Relaxed structures: R-3m PdCoO2(01-12) on P6/mmm LaZn5(10-10)

4 cells of PdCoO2(01-12) on 3 of LaZn5(10-10), with [2-1-10] along [1-210]; the film is strained by +2.3% and −4.0% in the plane and +0.7% along its normal. The learned potential PET-MAD placed the film on the substrate, for up to three pairs of terminations. DFT then relaxed up to 6 Å on each side of the interface, with the rest of the substrate held and the rest of the film rigid, and the same atoms of each slab alone.

The interface (20 Co, 9 La, 40 O, 20 Pd and 45 Zn atoms), relaxed in r2SCAN+rVV10:
134
Lattice="0 5.4098 0 -12.5488 0 0 0 0 38.4" pbc="T T F"
Zn -8.375 5.402 6.925
Zn -4.192 5.402 6.925
Zn -0.009 5.402 6.925
Zn -10.464 1.282 7.693
Zn -6.282 1.282 7.693
Zn -2.099 1.282 7.693
Zn -10.463 4.118 7.697
Zn -6.28 4.118 7.697
Zn -2.097 4.118 7.697
Zn -8.372 2.699 8.028
Zn -4.189 2.699 8.028
Zn -0.006 2.699 8.028
Zn -10.459 2.702 9.87
Zn -6.276 2.702 9.87
Zn -2.093 2.702 9.87
La -12.547 5.408 9.907
La -8.364 5.408 9.907
La -4.181 5.408 9.907
Zn -8.366 2.702 11.44
Zn -4.183 2.702 11.44
Zn -0.001 2.702 11.44
Zn -10.457 1.353 12.181
Zn -6.274 1.353 12.181
Zn -2.091 1.353 12.181
Zn -10.457 4.057 12.181
Zn -6.274 4.057 12.181
Zn -2.091 4.057 12.181
Zn -8.366 0 12.962
Zn -4.183 0 12.962
Zn 0 0 12.962
Zn -10.439 0 14.545
Zn -6.29 0 14.519
Zn -2.101 0 14.529
La -8.37 2.705 14.545
La -4.184 2.705 14.504
La -0.005 2.705 14.555
Zn -4.188 0.001 16.103
Zn -0.011 0.001 16.077
Zn -8.351 0 16.213
Zn -6.272 1.367 16.803
Zn -6.271 4.044 16.803
Zn -2.117 1.339 16.909
Zn -10.438 1.376 16.874
Zn -10.438 4.035 16.873
Zn -2.117 4.071 16.909
Zn -4.182 2.704 17.622
Zn -0.037 2.705 17.636
Zn -8.33 2.707 17.676
Zn -6.275 2.705 19.12
La -12.401 0 19.194
Zn -10.398 2.706 19.245
La -4.441 0 19.279
Zn -2.257 2.705 19.351
La -8.521 0.002 19.542
O -5.864 1.379 20.803
O -5.864 4.025 20.802
O -12.283 1.337 21.052
O -12.284 4.069 21.051
Co -7.042 5.406 21.395
Pd -10.313 1.364 21.544
Co -7.102 2.702 21.461
Co -0.898 2.703 21.539
Pd -10.313 4.042 21.543
Pd -3.949 1.384 21.643
Pd -3.949 4.021 21.642
Co -0.91 5.408 21.694
O -8.268 1.338 22.009
O -8.267 4.066 22.009
O -2.031 1.363 22.197
O -2.031 4.042 22.197
O -6.61 2.702 23.378
O -6.592 5.407 23.446
O -0.335 2.702 23.465
O -0.329 5.408 23.515
Co -7.789 1.347 23.915
Co -7.789 4.058 23.914
Co -1.524 1.357 23.998
Pd -10.947 2.702 23.984
Pd -4.699 2.702 23.991
Co -1.524 4.048 23.998
Pd -10.931 5.407 23.974
Pd -4.689 5.407 24.009
O -8.99 2.703 24.464
O -2.733 2.703 24.508
O -8.981 5.407 24.471
O -2.725 5.407 24.509
O -7.332 1.352 25.774
O -1.054 1.351 25.819
O -7.332 4.053 25.773
O -1.054 4.053 25.819
Pd -11.662 1.347 26.321
Pd -5.388 1.347 26.321
Co -8.524 2.703 26.323
Co -2.25 2.703 26.323
Pd -11.662 4.052 26.321
Pd -5.388 4.052 26.321
Co -8.524 5.408 26.323
Co -2.25 5.408 26.323
O -9.715 1.35 26.856
O -3.44 1.35 26.856
O -9.715 4.055 26.856
O -3.44 4.055 26.856
O -8.059 2.702 28.157
O -1.784 2.702 28.157
O -8.059 5.407 28.157
O -1.784 5.407 28.157
Co -9.247 1.349 28.696
Co -2.973 1.349 28.696
Pd -12.393 2.701 28.663
Pd -6.119 2.701 28.663
Co -9.247 4.053 28.696
Co -2.973 4.053 28.696
Pd -12.393 5.406 28.663
Pd -6.119 5.406 28.663
O -10.442 2.701 29.197
O -4.168 2.701 29.197
O -10.442 5.406 29.197
O -4.168 5.406 29.197
O -8.822 1.347 30.571
O -2.547 1.347 30.571
O -8.822 4.052 30.571
O -2.547 4.052 30.571
Pd -6.818 1.348 30.992
Pd -0.544 1.348 30.992
Co -10.101 2.7 31.003
Co -3.827 2.7 31.003
Pd -6.818 4.053 30.992
Pd -0.544 4.053 30.992
Co -10.101 5.405 31.003
Co -3.827 5.405 31.003
O -11.186 1.347 31.546
O -4.912 1.347 31.546
O -11.186 4.052 31.546
O -4.912 4.052 31.546

The strained slab of R-3m PdCoO2(01-12) alone (20 Co, 40 O and 20 Pd atoms), relaxed in r2SCAN+rVV10:
80
Lattice="0 5.4098 0 -12.5488 0 0 0 0 24" pbc="T T F"
O -12.184 1.35 6.796
O -5.91 1.351 6.796
O -12.184 4.056 6.796
O -5.91 4.055 6.796
Pd -10.277 1.351 7.334
Pd -4.003 1.351 7.334
Co -7.003 2.703 7.325
Co -0.728 2.703 7.325
Pd -10.277 4.055 7.334
Pd -4.003 4.055 7.334
Co -7.003 5.408 7.325
Co -0.729 5.408 7.325
O -8.277 1.35 7.776
O -2.002 1.351 7.776
O -8.277 4.056 7.776
O -2.002 4.055 7.776
O -6.647 2.703 9.135
O -0.373 2.703 9.135
O -6.647 5.407 9.135
O -0.373 5.407 9.135
Co -7.847 1.35 9.628
Co -1.572 1.35 9.628
Pd -10.976 2.702 9.648
Pd -4.702 2.702 9.648
Co -7.847 4.055 9.628
Co -1.572 4.055 9.628
Pd -10.976 5.407 9.648
Pd -4.702 5.407 9.648
O -9.04 2.703 10.161
O -2.766 2.703 10.161
O -9.04 5.407 10.161
O -2.766 5.407 10.161
O -7.384 1.349 11.474
O -1.11 1.35 11.474
O -7.384 4.054 11.474
O -1.11 4.054 11.474
Pd -11.713 1.347 11.999
Pd -5.439 1.347 11.999
Co -8.575 2.703 12.001
Co -2.301 2.703 12.001
Pd -11.713 4.052 11.999
Pd -5.439 4.052 11.999
Co -8.575 5.407 12.001
Co -2.301 5.407 12.001
O -9.766 1.349 12.534
O -3.491 1.349 12.534
O -9.766 4.054 12.534
O -3.491 4.054 12.534
O -8.11 2.701 13.835
O -1.835 2.701 13.835
O -8.11 5.406 13.835
O -1.835 5.406 13.835
Pd -12.444 2.701 14.341
Pd -6.17 2.701 14.341
Pd -12.444 5.406 14.341
Pd -6.17 5.406 14.341
Co -9.298 1.348 14.374
Co -3.024 1.348 14.374
Co -9.298 4.053 14.374
Co -3.024 4.053 14.374
O -10.493 2.701 14.875
O -4.219 2.701 14.875
O -10.493 5.406 14.875
O -4.219 5.406 14.875
O -8.873 1.347 16.249
O -2.599 1.347 16.249
O -8.873 4.052 16.249
O -2.599 4.052 16.249
Pd -6.869 1.347 16.67
Pd -0.595 1.347 16.67
Co -10.152 2.699 16.681
Co -3.878 2.699 16.681
Pd -6.869 4.052 16.67
Pd -0.595 4.052 16.67
Co -10.152 5.404 16.681
Co -3.878 5.404 16.681
O -11.237 1.347 17.224
O -4.963 1.347 17.224
O -11.237 4.052 17.224
O -4.963 4.052 17.224

The interface (20 Co, 9 La, 40 O, 20 Pd and 45 Zn atoms), relaxed in r2SCAN+rVV10:
134
Lattice="0 5.4098 0 -12.5488 0 0 0 0 38.4" pbc="T T F"
Zn -10.462 1.277 7.075
Zn -6.279 1.277 7.075
Zn -2.096 1.277 7.075
Zn -10.463 4.127 7.079
Zn -6.28 4.127 7.079
Zn -2.097 4.127 7.079
Zn -8.372 2.7 7.428
Zn -4.189 2.7 7.428
Zn -0.006 2.7 7.428
La -8.365 5.407 9.088
La -4.182 5.407 9.088
La 0 5.407 9.088
Zn -10.46 2.702 9.25
Zn -6.277 2.702 9.25
Zn -2.094 2.702 9.25
Zn -8.368 2.702 10.716
Zn -4.185 2.702 10.716
Zn -0.002 2.702 10.716
Zn -10.459 1.341 11.49
Zn -6.276 1.341 11.49
Zn -2.093 1.341 11.49
Zn -10.458 4.071 11.483
Zn -6.275 4.071 11.483
Zn -2.092 4.071 11.483
Zn -8.366 0 12.23
Zn -4.183 0 12.23
Zn 0 0 12.23
Zn -10.457 0 13.791
Zn -6.274 0 13.791
Zn -2.091 0 13.791
La -8.366 2.705 13.791
La -4.183 2.705 13.791
La 0 2.705 13.791
Zn -0.089 0.002 15.473
Zn -8.32 5.409 15.553
Zn -4.253 5.4 15.56
Zn -10.48 4.088 15.941
Zn -10.474 1.321 15.971
Zn -2.182 1.327 16.157
Zn -2.173 4.056 16.166
Zn -6.296 1.339 16.296
Zn -6.301 4.044 16.291
Zn -0.097 2.663 16.795
Zn -8.33 2.679 16.924
Zn -4.244 2.684 17.073
Zn -10.531 2.755 17.911
Zn -1.954 2.68 18.332
Zn -6.465 2.678 18.807
La -0.166 5.372 18.818
La -8.377 5.388 18.918
La -4.547 5.379 18.919
Zn -12.097 2.662 19.665
Zn -3.641 2.668 19.84
Zn -9.556 2.664 19.948
O -6.622 1.279 20.553
O -6.624 4.022 20.554
O -0.37 1.278 20.851
O -0.372 4.041 20.853
Co -7.749 2.649 21.328
Co -7.787 5.355 21.316
Co -1.624 2.658 21.426
Co -1.626 5.363 21.447
Pd -4.753 1.29 21.525
Pd -4.756 4.026 21.527
Pd -10.909 1.265 21.562
Pd -10.912 4.047 21.57
O -8.889 1.292 22.014
O -8.89 4.009 22.015
O -2.745 1.3 22.055
O -2.745 4.017 22.056
O -7.235 2.653 23.343
O -1.006 2.657 23.315
O -1 5.362 23.341
O -7.236 5.359 23.375
Co -8.427 1.3 23.858
Co -2.187 1.304 23.868
Pd -11.616 2.655 23.888
Pd -5.343 2.655 23.928
Co -8.426 4.006 23.857
Co -2.187 4.009 23.868
Pd -11.615 5.361 23.905
Pd -5.341 5.36 23.935
O -9.644 2.654 24.39
O -3.377 2.656 24.409
O -9.64 5.359 24.395
O -3.375 5.361 24.412
O -7.981 1.304 25.707
O -1.705 1.304 25.706
O -7.981 4.006 25.707
O -1.705 4.006 25.706
Pd -12.313 1.3 26.232
Pd -6.038 1.3 26.232
Co -9.175 2.656 26.234
Co -2.901 2.656 26.234
Pd -12.313 4.005 26.232
Pd -6.038 4.005 26.232
Co -9.175 5.361 26.234
Co -2.901 5.361 26.234
O -10.365 1.302 26.767
O -4.091 1.302 26.767
O -10.365 4.007 26.767
O -4.091 4.007 26.767
O -8.709 2.654 28.068
O -2.435 2.654 28.068
O -8.709 5.359 28.068
O -2.435 5.359 28.068
Co -9.898 1.301 28.608
Co -3.624 1.301 28.608
Pd -6.77 2.654 28.574
Pd -0.495 2.654 28.574
Co -9.898 4.006 28.608
Co -3.624 4.006 28.608
Pd -6.77 5.359 28.574
Pd -0.495 5.359 28.574
O -11.093 2.654 29.108
O -4.819 2.654 29.108
O -11.093 5.359 29.108
O -4.819 5.359 29.108
O -9.473 1.3 30.482
O -3.198 1.3 30.482
O -9.473 4.005 30.482
O -3.198 4.005 30.482
Pd -7.469 1.3 30.904
Pd -1.194 1.3 30.904
Co -10.752 2.652 30.914
Co -4.477 2.652 30.914
Pd -7.469 4.005 30.904
Pd -1.194 4.005 30.904
Co -10.752 5.357 30.914
Co -4.477 5.357 30.914
O -11.837 1.3 31.457
O -5.562 1.3 31.457
O -11.837 4.005 31.457
O -5.562 4.005 31.457

The interface (20 Co, 9 La, 40 O, 20 Pd and 45 Zn atoms), relaxed in r2SCAN+rVV10:
134
Lattice="0 5.4098 0 -12.5488 0 0 0 0 38.4" pbc="T T F"
Zn -10.461 0.001 7.249
Zn -6.278 0.001 7.249
Zn -2.095 0.001 7.249
La -8.368 2.705 7.16
La -4.185 2.705 7.16
La -0.002 2.705 7.16
Zn -8.37 0.002 8.699
Zn -4.187 0.002 8.699
Zn -0.004 0.002 8.699
Zn -10.461 1.387 9.472
Zn -6.278 1.387 9.472
Zn -2.095 1.387 9.472
Zn -10.46 4.02 9.468
Zn -6.278 4.02 9.468
Zn -2.095 4.02 9.468
Zn -8.369 2.704 10.257
Zn -4.186 2.704 10.257
Zn -0.003 2.704 10.257
La -12.547 0 11.788
La -8.364 0 11.788
La -4.181 0 11.788
Zn -10.46 2.702 11.795
Zn -6.277 2.702 11.795
Zn -2.094 2.702 11.795
Zn -8.366 2.705 13.313
Zn -4.183 2.705 13.313
Zn 0 2.705 13.313
Zn -10.457 1.353 14.094
Zn -6.274 1.353 14.094
Zn -2.091 1.353 14.094
Zn -10.457 4.057 14.094
Zn -6.274 4.057 14.094
Zn -2.091 4.057 14.094
Zn -12.537 0.027 14.904
Zn -4.19 0.039 14.879
Zn -8.367 5.386 14.885
La -4.189 2.762 16.349
La -8.366 2.662 16.405
Zn -6.275 5.385 16.436
Zn -2.061 5.39 16.436
Zn -10.48 0.031 16.478
La -12.507 2.754 16.485
Zn -4.242 0.029 18.009
Zn -8.329 5.343 18.005
Zn -1.977 1.467 18.495
Zn -10.446 1.443 18.777
Zn -10.51 4.125 18.767
Zn -2.227 4.09 18.798
Zn -6.403 1.187 18.984
Zn -6.097 3.97 18.985
Zn -4.192 2.292 19.155
Zn -0.035 0.125 19.276
Zn -8.319 2.88 19.347
Zn -0.061 2.866 19.531
O -9.521 1.644 20.703
O -9.534 4.308 20.681
O -3.249 4.382 20.74
O -3.271 1.695 20.818
Co -10.713 0.272 21.228
Co -4.436 0.331 21.296
Co -10.709 2.978 21.292
Pd -7.546 4.372 21.311
Pd -7.545 1.622 21.383
Pd -1.313 1.631 21.364
Co -4.424 3.063 21.375
Pd -1.311 4.361 21.365
O -11.874 1.617 21.861
O -5.595 1.682 21.903
O -11.872 4.342 21.863
O -5.608 4.4 21.886
O -10.187 0.29 23.156
O -3.919 0.313 23.171
O -10.191 2.996 23.169
O -3.917 3.026 23.225
Pd -8.268 0.296 23.725
Pd -1.983 0.303 23.725
Co -11.376 1.641 23.694
Co -5.108 1.665 23.718
Pd -8.261 3.007 23.721
Pd -1.975 3.011 23.732
Co -11.376 4.353 23.693
Co -5.115 4.378 23.716
O -6.309 0.314 24.243
O -0.024 0.295 24.236
O -6.304 3.017 24.246
O -0.021 3 24.234
O -10.907 1.655 25.539
O -10.907 4.36 25.539
O -4.635 4.364 25.548
O -4.634 1.657 25.551
Co -12.103 0.305 26.072
Co -5.828 0.305 26.072
Pd -8.966 1.654 26.07
Pd -2.692 1.654 26.07
Co -12.103 3.01 26.072
Co -5.828 3.01 26.072
Pd -8.966 4.359 26.07
Pd -2.692 4.359 26.07
O -7.018 1.657 26.605
O -0.744 1.657 26.605
O -7.018 4.362 26.605
O -0.744 4.362 26.605
O -11.637 0.304 27.906
O -5.362 0.304 27.906
O -11.637 3.009 27.906
O -5.362 3.009 27.906
Pd -9.697 0.303 28.412
Pd -3.423 0.303 28.412
Co -6.551 1.655 28.446
Co -0.277 1.655 28.446
Pd -9.697 3.008 28.412
Pd -3.423 3.008 28.412
Co -6.551 4.36 28.446
Co -0.277 4.36 28.446
O -7.746 0.303 28.946
O -1.472 0.303 28.946
O -7.746 3.008 28.946
O -1.472 3.008 28.946
O -12.4 1.654 30.32
O -6.126 1.654 30.32
O -12.4 4.359 30.32
O -6.126 4.359 30.32
Pd -10.396 1.655 30.742
Pd -4.122 1.655 30.742
Pd -10.396 4.359 30.742
Pd -4.122 4.359 30.742
Co -7.405 0.302 30.753
Co -1.131 0.302 30.753
Co -7.405 3.007 30.753
Co -1.131 3.007 30.753
O -8.49 1.654 31.295
O -2.215 1.654 31.295
O -8.49 4.359 31.295
O -2.215 4.359 31.295
